Relaxed structures: Fm-3m PrN(100) on Fd-3m La2Zr2O7(110)

6 cells of PrN(100) on 1 of La2Zr2O7(110), with [011] along [1-10]; the film is strained by +3.6% and −2.3% in the plane and −0.2% along its normal. The learned potential PET-MAD placed the film on the substrate, for up to three pairs of terminations. DFT then relaxed up to 6 Å on each side of the interface, with the rest of the substrate held and the rest of the film rigid, and the same atoms of each slab alone.

The interface (20 La, 54 N, 70 O, 54 Pr and 20 Zr atoms), relaxed in r2SCAN+rVV10:
218
Lattice="7.6252 0 0 0 10.7837 0 0 0 56" pbc="T T F"
O 1.7 8.136 6.833
O 5.925 8.134 6.839
La 3.809 9.623 7.062
Zr 0 9.255 7.159
O 1.493 0.008 7.386
O 6.132 0.007 7.385
O 3.814 0.68 8.707
La 1.927 6.744 8.839
La 5.697 6.744 8.834
O 0 2.134 8.928
O 3.813 5.228 8.917
O 3.81 8.34 8.873
Zr 1.81 1.202 9.002
Zr 5.815 1.199 9.002
O 0 5.549 8.986
O 0.003 8.571 8.992
O 2.254 2.711 10.379
O 5.368 2.712 10.375
O 1.597 10.747 10.525
O 6.027 10.748 10.526
Zr 3.811 4.118 10.685
La 7.624 4.053 10.68
La 3.812 9.314 10.915
Zr 0 9.361 10.905
O 2.242 5.39 11.189
O 5.381 5.387 11.194
O 1.597 8.108 11.167
O 6.028 8.105 11.162
O 3.813 0 12.724
La 1.906 1.348 12.724
La 5.719 1.348 12.724
O 0 2.696 12.724
O 3.813 3.158 12.724
O 0 5.854 12.724
Zr 1.906 6.74 12.724
Zr 5.719 6.74 12.724
O 3.813 7.626 12.724
O 0 10.322 12.724
O 2.233 5.392 14.304
O 5.392 5.392 14.304
O 1.579 8.088 14.304
O 6.046 8.088 14.304
La 0 4.044 14.631
Zr 3.813 4.044 14.631
Zr 0 9.436 14.631
La 3.813 9.436 14.631
O 1.579 0 14.957
O 6.046 0 14.957
O 2.233 2.696 14.957
O 5.392 2.696 14.957
O 3.813 0.462 16.537
Zr 1.906 1.348 16.537
Zr 5.719 1.348 16.537
O 0 2.234 16.537
O 3.813 4.93 16.537
O 0 5.392 16.537
La 1.906 6.74 16.537
La 5.719 6.74 16.537
O 3.813 8.088 16.537
O 0 8.55 16.537
O 1.579 0 18.117
O 6.046 0 18.117
O 2.233 2.696 18.117
O 5.392 2.696 18.117
La 0 4.044 18.443
Zr 3.813 4.044 18.443
Zr 0 9.436 18.443
La 3.813 9.436 18.443
O 2.233 5.392 18.77
O 5.392 5.392 18.77
O 1.579 8.088 18.77
O 6.046 8.088 18.77
O 3.813 0 20.35
La 1.906 1.348 20.35
La 5.719 1.348 20.35
O 0 2.696 20.35
O 3.813 3.158 20.35
O 0 5.854 20.35
Zr 1.906 6.74 20.35
Zr 5.719 6.74 20.35
O 3.813 7.626 20.35
O 0 10.322 20.35
O 2.239 5.387 21.898
O 5.387 5.387 21.898
O 1.585 8.099 21.908
O 6.041 8.099 21.908
La 3.813 9.311 22.145
Zr 0 9.362 22.253
La 0 4.057 22.383
Zr 3.813 4.117 22.398
O 1.622 10.753 22.614
O 6.003 10.753 22.613
O 2.229 2.715 22.699
O 5.396 2.715 22.699
Zr 1.821 1.258 24.092
Zr 5.803 1.257 24.092
O 0.001 5.488 24.137
O 3.813 8.2 24.086
O 0 8.63 24.124
O 0 2.155 24.209
O 3.814 5.16 24.159
La 1.911 6.745 24.156
La 5.715 6.745 24.156
O 3.812 0.82 24.409
O 1.526 0.131 25.865
O 6.098 0.131 25.865
La 3.811 9.608 25.95
Zr 7.624 9.383 26.137
O 1.746 8.13 26.157
O 5.879 8.13 26.157
N 0.001 9.479 28.274
Pr 1.872 0.638 28.385
Pr 5.746 0.637 28.386
Pr 1.922 7.606 28.441
Pr 5.694 7.608 28.441
N 3.814 9.484 28.402
Pr 1.879 4.13 28.487
Pr 5.723 4.131 28.487
N 0.001 2.318 28.609
N 3.815 2.277 28.555
N -0.001 5.829 28.614
N 3.812 5.872 28.606
N 1.914 4.117 30.95
N 5.699 4.117 30.949
N 1.887 0.507 30.955
N 5.732 0.507 30.955
Pr 3.807 2.309 31.002
Pr 7.62 2.304 31.025
Pr 3.807 5.904 31.039
Pr 7.62 5.917 31.037
N 1.888 7.742 31.021
N 5.731 7.742 31.022
Pr 3.808 9.514 30.967
Pr 7.621 9.502 30.988
Pr 1.902 0.518 33.605
Pr 5.715 0.518 33.605
N 3.808 2.315 33.605
N 7.621 2.315 33.605
Pr 1.902 4.112 33.605
Pr 5.715 4.112 33.605
N 3.808 5.909 33.605
N 7.621 5.909 33.605
Pr 1.902 7.707 33.605
Pr 5.715 7.707 33.605
N 3.808 9.504 33.605
N 7.621 9.504 33.605
N 1.902 0.518 36.2
N 5.715 0.518 36.2
Pr 3.808 2.315 36.2
Pr 7.621 2.315 36.2
N 1.902 4.112 36.2
N 5.715 4.112 36.2
Pr 3.808 5.909 36.2
Pr 7.621 5.909 36.2
N 1.902 7.707 36.2
N 5.715 7.707 36.2
Pr 3.808 9.504 36.2
Pr 7.621 9.504 36.2
Pr 1.902 0.518 38.795
Pr 5.715 0.518 38.795
N 3.808 2.315 38.795
N 7.621 2.315 38.795
Pr 1.902 4.112 38.795
Pr 5.715 4.112 38.795
N 3.808 5.909 38.795
N 7.621 5.909 38.795
Pr 1.902 7.707 38.795
Pr 5.715 7.707 38.795
N 3.808 9.504 38.795
N 7.621 9.504 38.795
N 1.902 0.518 41.39
N 5.715 0.518 41.39
Pr 3.808 2.315 41.39
Pr 7.621 2.315 41.39
N 1.902 4.112 41.39
N 5.715 4.112 41.39
Pr 3.808 5.909 41.39
Pr 7.621 5.909 41.39
N 1.902 7.707 41.39
N 5.715 7.707 41.39
Pr 3.808 9.504 41.39
Pr 7.621 9.504 41.39
Pr 1.902 0.518 43.985
Pr 5.715 0.518 43.985
N 3.808 2.315 43.985
N 7.621 2.315 43.985
Pr 1.902 4.112 43.985
Pr 5.715 4.112 43.985
N 3.808 5.909 43.985
N 7.621 5.909 43.985
Pr 1.902 7.707 43.985
Pr 5.715 7.707 43.985
N 3.808 9.504 43.985
N 7.621 9.504 43.985
Pr 3.809 2.315 46.605
Pr 7.621 2.315 46.605
Pr 3.809 5.909 46.605
Pr 7.621 5.909 46.605
Pr 3.809 9.504 46.605
Pr 7.621 9.504 46.605
N 1.898 0.521 46.694
N 5.711 0.521 46.694
N 1.898 4.116 46.694
N 5.711 4.116 46.694
N 1.898 7.71 46.694
N 5.711 7.71 46.694
N 3.801 2.306 49.049
N 7.614 2.306 49.049
N 3.801 5.9 49.049
N 7.614 5.9 49.049
N 3.801 9.495 49.049
N 7.614 9.495 49.049
Pr 1.902 0.519 49.151
Pr 5.715 0.519 49.151
Pr 1.902 4.114 49.151
Pr 5.715 4.114 49.151
Pr 1.902 7.708 49.151
Pr 5.715 7.708 49.151

The strained slab of Fm-3m PrN(100) alone (54 N and 54 Pr atoms), relaxed in r2SCAN+rVV10:
108
Lattice="7.6252 0 0 0 10.7837 0 0 0 34.56" pbc="T T F"
Pr 1.918 0.525 6.971
Pr 5.731 0.525 6.971
Pr 1.919 4.12 6.971
Pr 5.731 4.12 6.971
Pr 1.919 7.714 6.971
Pr 5.731 7.714 6.971
N 3.776 2.32 7.066
N 7.589 2.32 7.065
N 3.775 5.914 7.066
N 7.589 5.915 7.065
N 3.776 9.509 7.065
N 7.588 9.509 7.066
N 1.906 0.525 9.428
N 5.719 0.525 9.429
N 1.906 4.12 9.429
N 5.719 4.119 9.428
N 1.907 7.714 9.429
N 5.719 7.714 9.428
Pr 0 2.322 9.486
Pr 3.813 2.322 9.486
Pr 0.001 5.916 9.486
Pr 3.813 5.917 9.486
Pr 0 9.511 9.487
Pr 3.813 9.511 9.486
Pr 1.904 0.524 12.091
Pr 5.716 0.524 12.091
N 3.81 2.322 12.091
N 7.623 2.322 12.091
Pr 1.904 4.119 12.091
Pr 5.716 4.119 12.091
N 3.81 5.916 12.091
N 7.623 5.916 12.091
Pr 1.904 7.714 12.091
Pr 5.716 7.714 12.091
N 3.81 9.511 12.091
N 7.623 9.511 12.091
N 1.904 0.524 14.686
N 5.716 0.524 14.686
Pr 3.81 2.322 14.686
Pr 7.623 2.322 14.686
N 1.904 4.119 14.686
N 5.716 4.119 14.686
Pr 3.81 5.916 14.686
Pr 7.623 5.916 14.686
N 1.904 7.714 14.686
N 5.716 7.714 14.686
Pr 3.81 9.511 14.686
Pr 7.623 9.511 14.686
Pr 1.904 0.524 17.281
Pr 5.716 0.524 17.281
N 3.81 2.322 17.281
N 7.623 2.322 17.281
Pr 1.904 4.119 17.281
Pr 5.716 4.119 17.281
N 3.81 5.916 17.281
N 7.623 5.916 17.281
Pr 1.904 7.714 17.281
Pr 5.716 7.714 17.281
N 3.81 9.511 17.281
N 7.623 9.511 17.281
N 1.904 0.524 19.875
N 5.716 0.524 19.875
Pr 3.81 2.322 19.875
Pr 7.623 2.322 19.875
N 1.904 4.119 19.875
N 5.716 4.119 19.875
Pr 3.81 5.916 19.875
Pr 7.623 5.916 19.875
N 1.904 7.714 19.875
N 5.716 7.714 19.875
Pr 3.81 9.511 19.875
Pr 7.623 9.511 19.875
Pr 1.904 0.524 22.47
Pr 5.716 0.524 22.47
N 3.81 2.322 22.47
N 7.623 2.322 22.47
Pr 1.904 4.119 22.47
Pr 5.716 4.119 22.47
N 3.81 5.916 22.47
N 7.623 5.916 22.47
Pr 1.904 7.714 22.47
Pr 5.716 7.714 22.47
N 3.81 9.511 22.47
N 7.623 9.511 22.47
Pr 3.81 2.322 25.09
Pr 7.623 2.322 25.09
Pr 3.81 5.916 25.09
Pr 7.623 5.916 25.09
Pr 3.81 9.511 25.09
Pr 7.623 9.511 25.09
N 1.9 0.528 25.179
N 5.713 0.528 25.179
N 1.9 4.123 25.179
N 5.713 4.123 25.179
N 1.9 7.717 25.179
N 5.713 7.717 25.179
N 3.803 2.313 27.535
N 7.615 2.313 27.535
N 3.803 5.907 27.535
N 7.615 5.907 27.535
N 3.803 9.502 27.535
N 7.615 9.502 27.535
Pr 1.904 0.526 27.637
Pr 5.717 0.526 27.637
Pr 1.904 4.12 27.637
Pr 5.717 4.12 27.637
Pr 1.904 7.715 27.637
Pr 5.717 7.715 27.637
